Relaxed structures: I41/amd Sn(100) on P213 RhSi(100)

6 cells of Sn(100) on 5 of RhSi(100), with [01-1] along [011]; the film is strained by +1.5% and −3.4% in the plane and +1.3% along its normal. The learned potential PET-MAD placed the film on the substrate, for up to three pairs of terminations. DFT then relaxed up to 6 Å on each side of the interface, with the rest of the substrate held and the rest of the film rigid, and the same atoms of each slab alone.

The interface (Rh50Si50Sn48), relaxed in r2SCAN+rVV10:
148
Lattice="4.6776 4.6776 0 -14.0327 9.3552 0 0 0 34.56" pbc="T T F"
Si -0.51 1.924 6.603
Rh -2.799 2.722 6.621
Rh 1.879 2.722 6.621
Si -9.866 6.602 6.603
Si -5.188 6.602 6.603
Si -0.51 6.602 6.603
Rh -7.477 7.4 6.621
Rh -2.799 7.4 6.621
Si -9.866 11.28 6.603
Rh -7.477 12.078 6.621
Si -7.427 5.088 7.268
Si -2.75 5.088 7.268
Si 1.928 5.088 7.268
Si -12.105 9.765 7.268
Si -7.427 9.765 7.268
Rh -5.114 4.27 7.402
Rh -0.437 4.27 7.402
Rh 4.241 4.27 7.402
Rh -9.792 8.947 7.402
Rh -5.114 8.947 7.402
Si -1.905 2.77 8.818
Si -6.582 7.448 8.818
Si -1.905 7.448 8.818
Si -11.26 12.125 8.818
Si -6.582 12.125 8.818
Rh 0.424 1.891 8.872
Rh -8.931 6.569 8.872
Rh -4.253 6.569 8.872
Rh 0.424 6.569 8.872
Rh -8.931 11.246 8.872
Si -4.247 4.249 9.676
Si 0.431 4.249 9.676
Rh -6.584 5.128 9.71
Rh -1.906 5.128 9.71
Rh 2.772 5.128 9.71
Si -8.924 8.927 9.676
Si -4.247 8.927 9.676
Rh -11.261 9.805 9.71
Rh -6.584 9.805 9.71
Si -8.924 13.604 9.676
Rh -2.784 2.797 11.144
Rh 1.894 2.797 11.144
Rh -7.461 7.474 11.144
Rh -2.784 7.474 11.144
Rh -7.461 12.152 11.144
Si -0.439 1.909 11.158
Si -9.794 6.587 11.158
Si -5.116 6.587 11.158
Si -0.439 6.587 11.158
Si -9.794 11.264 11.158
Rh -5.125 4.231 12.043
Rh -0.453 4.228 12.025
Rh 4.226 4.228 12.022
Si -7.439 5.109 12.016
Si -2.779 5.119 12.007
Si 1.901 5.114 11.999
Rh -9.813 8.907 12.026
Rh -5.118 8.892 12.032
Si -12.134 9.789 12
Si -7.457 9.79 11.996
Rh -8.904 6.555 13.442
Rh 0.44 1.868 13.46
Si -1.909 2.771 13.485
Rh -4.217 6.564 13.5
Rh 0.446 6.552 13.471
Si -6.564 7.44 13.486
Si -1.906 7.459 13.516
Rh -8.932 11.238 13.468
Si -11.258 12.117 13.481
Si -6.604 12.144 13.485
Si 0.415 4.233 14.324
Si -8.951 8.929 14.334
Si -4.235 8.92 14.348
Rh -6.569 9.844 14.316
Si -8.95 13.583 14.348
Si -4.248 4.244 14.37
Rh -6.532 5.116 14.395
Rh -1.872 5.127 14.365
Rh 2.814 5.122 14.361
Rh -11.248 9.805 14.367
Rh -7.492 7.512 15.714
Rh -2.824 2.8 15.779
Rh 1.818 2.802 15.758
Si -9.778 6.653 15.779
Rh -7.544 12.188 15.791
Si -0.443 1.914 15.864
Si -5.114 6.628 15.935
Si -0.446 6.59 15.862
Rh -2.794 7.488 15.876
Si -9.82 11.295 15.907
Si 1.78 5.179 16.512
Si -7.554 9.814 16.521
Si -7.562 5.239 16.615
Si -2.789 5.153 16.619
Rh -5.2 9.022 16.617
Si -12.261 9.842 16.595
Rh -9.87 8.958 16.739
Rh -0.445 4.225 16.782
Rh -5.079 4.263 16.809
Rh 4.109 4.283 16.837
Sn -5.966 11.344 18.489
Sn 1.845 3.362 18.605
Sn -0.908 1.72 18.725
Sn -2.32 7.946 18.687
Sn 0.872 7.092 18.794
Sn -7.654 6.447 19.136
Sn -5.285 8.198 19.137
Sn -8.496 9.418 19.125
Sn -8.873 12.511 19.061
Sn -1.31 5.085 19.194
Sn -4.357 5.346 19.189
Sn -11.389 9.835 19.186
Sn 1.794 4.192 21.826
Sn -0.45 1.298 21.866
Sn -3.761 2.61 21.975
Sn -1.222 4.282 22.004
Sn -7.421 5.909 22.015
Sn -10.701 7.214 21.983
Sn -2.041 7.63 22.007
Sn -5.336 8.904 21.968
Sn -9.005 12.262 22.028
Sn -4.378 5.758 22.1
Sn -8.361 9.077 22.074
Sn -11.446 10.518 22.069
Sn -0.551 1.78 24.999
Sn 1.846 3.719 25
Sn -1.33 4.898 24.999
Sn -4.391 5.279 25
Sn -7.567 6.457 24.999
Sn 1.067 6.838 25
Sn -2.11 8.016 24.999
Sn -5.17 8.397 25
Sn -8.347 9.576 24.999
Sn -11.407 9.956 25
Sn -5.95 11.515 25
Sn -9.126 12.694 24.999
Sn -0.495 1.429 27.967
Sn -3.658 2.516 27.968
Sn 1.799 4.075 27.968
Sn -1.275 4.547 27.967
Sn -4.438 5.635 27.968
Sn -7.512 6.107 27.967
Sn -10.675 7.194 27.968
Sn -2.054 7.666 27.967
Sn -5.218 8.753 27.968
Sn -8.291 9.225 27.967
Sn -11.454 10.312 27.968
Sn -9.071 12.343 27.967

The strained slab of I41/amd Sn(100) alone (Sn48), relaxed in r2SCAN+rVV10:
48
Lattice="4.6776 4.6776 0 -14.0327 9.3552 0 0 0 22.4" pbc="T T F"
Sn -0.465 1.679 6.738
Sn 1.828 3.793 6.742
Sn -1.314 4.805 6.744
Sn -4.41 5.351 6.741
Sn -7.551 6.363 6.745
Sn 1.109 6.896 6.748
Sn -2.024 7.915 6.742
Sn -5.126 8.457 6.746
Sn -8.259 9.474 6.74
Sn -11.362 10.016 6.746
Sn -5.969 11.59 6.741
Sn -9.11 12.6 6.746
Sn -0.509 1.431 9.681
Sn -3.64 2.488 9.688
Sn 1.864 4.033 9.685
Sn -1.238 4.537 9.685
Sn -4.373 5.592 9.685
Sn -7.475 6.097 9.685
Sn -10.61 7.151 9.685
Sn -2.068 7.667 9.685
Sn -5.199 8.725 9.686
Sn -8.305 9.227 9.683
Sn -11.435 10.284 9.686
Sn -9.033 12.335 9.687
Sn -0.518 1.761 12.686
Sn 1.879 3.701 12.687
Sn -1.298 4.879 12.686
Sn -4.358 5.26 12.687
Sn -7.535 6.439 12.686
Sn 1.099 6.819 12.687
Sn -2.077 7.998 12.686
Sn -5.138 8.378 12.687
Sn -8.314 9.557 12.686
Sn -11.374 9.938 12.687
Sn -5.917 11.497 12.687
Sn -9.094 12.675 12.686
Sn -0.463 1.41 15.654
Sn -3.626 2.498 15.655
Sn 1.831 4.057 15.655
Sn -1.242 4.529 15.654
Sn -4.406 5.616 15.655
Sn -7.479 6.088 15.654
Sn -10.642 7.175 15.655
Sn -2.022 7.647 15.654
Sn -5.185 8.734 15.655
Sn -8.259 9.206 15.654
Sn -11.422 10.293 15.655
Sn -9.038 12.325 15.654
